Relaxed structures: monolayer WSi2N4 on Ta(111)

The learned potential PET-MAD placed the sheet on the contact. DFT then relaxed the sheet and the contact's outer planes.

The sheet on a slab of the contact (N76Si38Ta56W19), relaxed in r2SCAN+rVV10:
189
Lattice="-1.4459 -12.5221 0 10.1215 -7.5133 0 0 0 29.4419" pbc="T T F"
Ta 6.816 -18.008 7.005
Ta 5.784 -13.357 7.005
Ta 1.239 -11.926 7.005
Ta 9.295 -10.137 7.005
Ta 4.751 -8.706 7.005
Ta 0.207 -7.275 7.005
Ta 3.718 -4.055 7.005
Ta 7.643 -15.384 7.682
Ta 3.098 -13.953 7.682
Ta 6.61 -10.733 7.682
Ta 2.066 -9.302 7.682
Ta 5.577 -6.082 7.682
Ta 1.033 -4.651 7.682
Ta 0 0 7.682
Ta 4.957 -15.981 8.47
Ta 8.469 -12.761 8.47
Ta 3.925 -11.329 8.47
Ta -0.62 -9.898 8.47
Ta 7.436 -8.11 8.47
Ta 2.892 -6.678 8.47
Ta 1.859 -2.027 8.47
Ta 6.816 -18.008 9.536
Ta 5.784 -13.357 9.536
Ta 1.239 -11.926 9.536
Ta 9.295 -10.137 9.536
Ta 4.751 -8.706 9.536
Ta 0.207 -7.275 9.536
Ta 3.718 -4.055 9.536
Ta 7.643 -15.384 10.379
Ta 3.098 -13.953 10.379
Ta 6.61 -10.733 10.379
Ta 2.066 -9.302 10.379
Ta 5.577 -6.082 10.379
Ta 1.033 -4.651 10.379
Ta 0 0 10.379
Ta 4.957 -15.981 11.395
Ta 8.469 -12.761 11.395
Ta 3.925 -11.329 11.395
Ta -0.62 -9.898 11.395
Ta 7.436 -8.11 11.395
Ta 2.892 -6.678 11.395
Ta 1.859 -2.027 11.395
Ta 6.85 -18.026 12.163
Ta 5.744 -13.384 12.164
Ta 1.191 -11.886 12.187
Ta 9.286 -10.195 12.184
Ta 4.75 -8.712 12.235
Ta 0.208 -7.23 12.167
Ta 3.777 -4.034 12.186
Ta 7.649 -15.382 12.992
Ta 2.925 -13.866 12.977
Ta 6.488 -10.894 12.989
Ta 2.003 -9.121 12.99
Ta 5.768 -6.144 12.991
Ta 1.199 -4.546 12.974
Ta -0.018 -0.162 12.971
N 6.22 -11.235 15.425
N 1.883 -8.77 15.424
N 6.186 -6.248 15.425
N 7.668 -18.784 15.489
N 6.214 -16.252 15.499
N 9.087 -16.269 15.502
N 1.901 -13.762 15.454
N 4.749 -13.765 15.494
N 7.666 -13.773 15.497
N 0.426 -11.26 15.512
N 3.318 -11.263 15.544
N 9.104 -11.255 15.515
N 4.764 -8.752 15.507
N 7.661 -8.75 15.543
N 0.43 -6.233 15.495
N 3.314 -6.244 15.544
N 1.854 -3.767 15.454
N 4.763 -3.744 15.514
N 0.415 -1.214 15.463
Si 6.214 -17.929 15.949
Si 4.763 -15.434 15.993
Si 7.655 -15.432 16.017
Si 0.435 -12.928 15.973
Si 3.33 -12.92 16.028
Si 6.214 -12.933 15.951
Si 9.099 -12.924 15.994
Si -1.016 -10.421 15.994
Si 1.872 -10.443 16.005
Si 4.755 -10.418 15.989
Si 7.673 -10.413 16.009
Si 0.417 -7.918 15.952
Si 3.326 -7.912 15.988
Si 6.211 -7.927 15.988
Si 9.091 -7.913 16.027
Si 1.872 -5.427 16.026
Si 4.746 -5.403 16.011
Si 0.422 -2.899 15.975
Si 3.312 -2.917 15.968
N 6.202 -17.943 17.694
N 4.764 -15.43 17.724
N 7.655 -15.431 17.735
N 0.433 -12.936 17.709
N 3.314 -12.934 17.74
N 6.208 -12.917 17.695
N 9.101 -12.928 17.724
N -1.022 -10.424 17.724
N 1.868 -10.413 17.727
N 4.778 -10.425 17.718
N 7.649 -10.43 17.729
N 0.436 -7.921 17.696
N 3.308 -7.929 17.718
N 6.204 -7.904 17.718
N 9.108 -7.917 17.74
N 1.867 -5.407 17.739
N 4.773 -5.416 17.73
N 0.431 -2.9 17.71
N 3.305 -2.91 17.706
W 4.767 -17.101 18.971
W 7.652 -17.104 18.97
W 3.315 -14.601 18.974
W 6.208 -14.592 18.97
W 9.105 -14.598 18.97
W -1.015 -12.092 18.975
W 1.87 -12.091 18.976
W 4.766 -12.092 18.972
W 7.654 -12.095 18.972
W 0.424 -9.585 18.971
W 3.32 -9.59 18.973
W 6.21 -9.584 18.974
W 9.102 -9.589 18.977
W 1.87 -7.085 18.972
W 4.76 -7.085 18.974
W 7.654 -7.081 18.972
W 0.423 -4.575 18.976
W 3.318 -4.577 18.976
W 1.872 -2.074 18.971
N 6.21 -17.936 20.22
N 4.765 -15.431 20.222
N 7.655 -15.431 20.22
N 0.428 -12.927 20.223
N 3.317 -12.928 20.224
N 6.209 -12.927 20.22
N 9.101 -12.929 20.223
N -1.021 -10.422 20.222
N 1.871 -10.421 20.223
N 4.766 -10.423 20.223
N 7.655 -10.423 20.224
N 0.426 -7.918 20.22
N 3.315 -7.921 20.223
N 6.208 -7.915 20.223
N 9.102 -7.918 20.225
N 1.871 -5.413 20.224
N 4.765 -5.413 20.223
N 0.425 -2.907 20.224
N 3.316 -2.911 20.223
Si 6.209 -17.936 21.956
Si 4.764 -15.431 21.957
Si 7.655 -15.432 21.954
Si 0.426 -12.927 21.958
Si 3.317 -12.927 21.958
Si 6.209 -12.927 21.956
Si 9.101 -12.928 21.957
Si -1.021 -10.422 21.957
Si 1.871 -10.422 21.957
Si 4.764 -10.423 21.957
Si 7.655 -10.423 21.958
Si 0.425 -7.918 21.956
Si 3.317 -7.919 21.958
Si 6.209 -7.918 21.958
Si 9.101 -7.918 21.959
Si 1.871 -5.414 21.958
Si 4.764 -5.414 21.958
Si 0.425 -2.909 21.959
Si 3.317 -2.91 21.958
N 6.209 -16.267 22.449
N 9.101 -16.266 22.449
N 7.655 -13.762 22.449
N 7.655 -18.77 22.451
N 1.871 -13.762 22.452
N 4.764 -13.762 22.451
N 0.425 -11.257 22.451
N 3.317 -11.257 22.451
N 6.209 -11.258 22.451
N 9.101 -11.258 22.451
N 1.871 -8.753 22.451
N 4.763 -8.753 22.451
N 7.655 -8.753 22.451
N 0.425 -6.249 22.451
N 3.318 -6.249 22.451
N 6.21 -6.248 22.451
N 1.871 -3.744 22.452
N 4.763 -3.744 22.451
N 0.426 -1.24 22.452

The sheet on a slab of the contact (N76Si38Ta63W19), relaxed in r2SCAN+rVV10:
196
Lattice="-1.4459 -12.5221 0 10.1215 -7.5133 0 0 0 30.402" pbc="T T F"
Ta 4.957 -15.981 6.947
Ta 8.469 -12.761 6.947
Ta 3.925 -11.329 6.947
Ta -0.62 -9.898 6.947
Ta 7.436 -8.11 6.947
Ta 2.892 -6.678 6.947
Ta 1.859 -2.027 6.947
Ta 6.816 -18.008 7.671
Ta 5.784 -13.357 7.671
Ta 1.239 -11.926 7.671
Ta 9.295 -10.137 7.671
Ta 4.751 -8.706 7.671
Ta 0.207 -7.275 7.671
Ta 3.718 -4.055 7.671
Ta 7.643 -15.384 8.373
Ta 3.098 -13.953 8.373
Ta 6.61 -10.733 8.373
Ta 2.066 -9.302 8.373
Ta 5.577 -6.082 8.373
Ta 1.033 -4.651 8.373
Ta 0 0 8.373
Ta 4.957 -15.981 9.511
Ta 8.469 -12.761 9.511
Ta 3.925 -11.329 9.511
Ta -0.62 -9.898 9.511
Ta 7.436 -8.11 9.511
Ta 2.892 -6.678 9.511
Ta 1.859 -2.027 9.511
Ta 6.816 -18.008 10.344
Ta 5.784 -13.357 10.344
Ta 1.239 -11.926 10.344
Ta 9.295 -10.137 10.344
Ta 4.751 -8.706 10.344
Ta 0.207 -7.275 10.344
Ta 3.718 -4.055 10.344
Ta 7.643 -15.384 11.217
Ta 3.098 -13.953 11.217
Ta 6.61 -10.733 11.217
Ta 2.066 -9.302 11.217
Ta 5.577 -6.082 11.217
Ta 1.033 -4.651 11.217
Ta 0 0 11.217
Ta 4.957 -15.981 12.31
Ta 8.469 -12.761 12.31
Ta 3.925 -11.329 12.31
Ta -0.62 -9.898 12.31
Ta 7.436 -8.11 12.31
Ta 2.892 -6.678 12.31
Ta 1.859 -2.027 12.31
Ta 6.806 -18.038 13.015
Ta 5.791 -13.365 12.994
Ta 1.273 -11.921 13.016
Ta 9.296 -10.125 12.995
Ta 4.741 -8.71 12.992
Ta 0.186 -7.249 13.015
Ta 3.716 -4.055 13.044
Ta 7.603 -15.465 13.804
Ta 3.192 -13.983 13.843
Ta -1.35 -12.513 13.806
Ta 6.606 -10.738 13.812
Ta 2.02 -9.223 13.804
Ta 5.513 -6.151 13.84
Ta 0.996 -4.558 13.842
N 3.674 -14.091 16.417
N 5.151 -6.562 16.421
N 0.812 -4.093 16.418
N 5.143 -16.596 16.522
N 8.026 -16.581 16.47
N 0.799 -14.09 16.523
N 6.594 -14.103 16.486
N -0.655 -11.601 16.467
N 2.246 -11.585 16.508
N 5.141 -11.58 16.491
N 8.024 -11.591 16.491
N 0.818 -9.086 16.471
N 3.681 -9.085 16.485
N 6.592 -9.088 16.49
N 9.482 -9.072 16.488
N -0.646 -6.583 16.509
N 2.248 -6.583 16.522
N 8.035 -6.579 16.509
N 3.693 -4.075 16.506
Si 5.141 -13.254 16.947
Si 9.474 -10.754 16.947
Si 5.142 -8.251 16.947
Si 8.03 -18.261 16.972
Si 3.694 -15.768 16.974
Si 6.579 -15.761 17.006
Si 8.033 -13.257 16.983
Si 2.233 -13.248 16.993
Si 0.797 -10.757 16.972
Si 3.693 -10.754 16.982
Si 6.586 -10.753 16.989
Si -0.638 -8.251 16.974
Si 2.252 -8.245 17.006
Si 8.03 -8.247 16.982
Si 0.801 -5.762 16.992
Si 3.689 -5.742 16.975
Si 6.601 -5.737 16.996
Si 2.253 -3.237 16.975
Si 0.803 -0.742 17.006
N 8.036 -18.26 18.706
N 6.59 -15.762 18.725
N 3.691 -15.748 18.706
N 2.256 -13.26 18.716
N 5.131 -13.265 18.689
N 8.029 -13.258 18.714
N 0.793 -10.754 18.706
N 3.694 -10.75 18.713
N 6.586 -10.753 18.716
N 9.488 -10.757 18.689
N -0.64 -8.256 18.707
N 2.246 -8.253 18.725
N 8.033 -8.251 18.714
N 5.138 -8.238 18.689
N 6.58 -5.75 18.717
N 0.799 -5.736 18.715
N 3.706 -5.749 18.707
N 2.237 -3.249 18.707
N 0.799 -0.731 18.725
W 6.586 -17.433 19.966
W 2.245 -14.928 19.961
W 5.138 -14.925 19.961
W 8.034 -14.927 19.965
W 0.803 -12.422 19.965
W 3.696 -12.422 19.96
W 6.582 -12.425 19.957
W 9.476 -12.421 19.96
W -0.644 -9.919 19.965
W 2.247 -9.921 19.965
W 5.14 -9.915 19.957
W 8.035 -9.92 19.957
W 0.801 -7.413 19.965
W 3.696 -7.414 19.961
W 6.585 -7.417 19.961
W 9.476 -7.412 19.965
W 2.25 -4.912 19.961
W 5.14 -4.906 19.962
W 0.801 -2.407 19.961
N 8.031 -18.266 21.215
N 3.692 -15.76 21.211
N 6.585 -15.762 21.214
N 2.249 -13.258 21.212
N 5.139 -13.258 21.209
N 8.03 -13.256 21.211
N 0.802 -10.755 21.214
N 3.696 -10.753 21.211
N 6.586 -10.753 21.208
N 9.477 -10.754 21.209
N 8.031 -8.251 21.211
N -0.643 -8.248 21.215
N 2.248 -8.249 21.214
N 5.14 -8.249 21.209
N 0.801 -5.743 21.212
N 3.696 -5.744 21.211
N 6.584 -5.745 21.212
N 2.246 -3.242 21.211
N 0.802 -0.736 21.214
Si 8.031 -18.267 22.949
Si 3.694 -15.762 22.945
Si 6.585 -15.762 22.947
Si 2.248 -13.258 22.946
Si 5.14 -13.258 22.944
Si 8.031 -13.257 22.945
Si 0.802 -10.753 22.949
Si 3.694 -10.753 22.945
Si 6.586 -10.753 22.942
Si 9.477 -10.753 22.944
Si -0.644 -8.249 22.949
Si 2.248 -8.249 22.947
Si 5.14 -8.249 22.944
Si 8.031 -8.25 22.945
Si 0.802 -5.744 22.946
Si 3.694 -5.745 22.946
Si 6.585 -5.745 22.946
Si 2.248 -3.24 22.945
Si 0.802 -0.736 22.947
N 5.139 -16.597 23.44
N 8.031 -16.597 23.442
N 0.803 -14.093 23.439
N 3.695 -14.092 23.439
N 6.585 -14.092 23.439
N -0.644 -11.588 23.442
N 2.249 -11.588 23.44
N 5.14 -11.588 23.437
N 8.031 -11.587 23.437
N 0.802 -9.084 23.442
N 3.694 -9.084 23.439
N 6.585 -9.084 23.438
N 9.477 -9.084 23.439
N -0.645 -6.578 23.44
N 2.248 -6.579 23.44
N 5.139 -6.58 23.439
N 8.031 -6.58 23.44
N 0.801 -4.074 23.439
N 3.694 -4.075 23.439
